Relaxed crystal structures

SrNb2O6 (Pnma), relaxed in r2SCANh:
{"group": "Pnma", "cell": {"a": 11.067, "b": 7.597, "c": 5.618}, "sites": [["Sr", "4c", 0.0388, 0.25, 0.0361], ["Nb", "8d", 0.144, 0.5066, 0.5266], ["O", "4c", 0.1452, 0.25, 0.475], ["O", "4c", 0.3712, 0.25, 0.1429], ["O", "8d", 0.0274, 0.5341, 0.2816], ["O", "8d", 0.2124, 0.0489, 0.8619]]}

BaTa2O6 (Pbam), relaxed in r2SCANh:
{"group": "Pbam", "cell": {"a": 6.087, "b": 10.428, "c": 3.907}, "sites": [["Ba", "2a", 0, 0, 0], ["Ta", "4h", 0.0513, 0.3503, 0.5], ["O", "4g", 0.0858, 0.3473, 0], ["O", "4h", 0.1193, 0.8023, 0.5], ["O", "4h", 0.1958, 0.5356, 0.5]]}

BaNb2O6 (Pbam), relaxed in r2SCANh:
{"group": "Pbam", "cell": {"a": 6.117, "b": 10.446, "c": 3.885}, "sites": [["Ba", "2a", 0, 0, 0], ["Nb", "4h", 0.0443, 0.3483, 0.5], ["O", "4g", 0.0924, 0.3482, 0], ["O", "4h", 0.1142, 0.8044, 0.5], ["O", "4h", 0.1951, 0.5396, 0.5]]}

CaTa2O6 (Pnma), relaxed in r2SCANh:
{"group": "Pnma", "cell": {"a": 11.072, "b": 7.491, "c": 5.357}, "sites": [["Ca", "4c", 0.0416, 0.25, 0.0416], ["Ta", "8d", 0.1411, 0.5055, 0.538], ["O", "4c", 0.1447, 0.25, 0.448], ["O", "4c", 0.3779, 0.25, 0.1621], ["O", "8d", 0.0239, 0.5403, 0.2715], ["O", "8d", 0.2125, 0.0607, 0.8696]]}
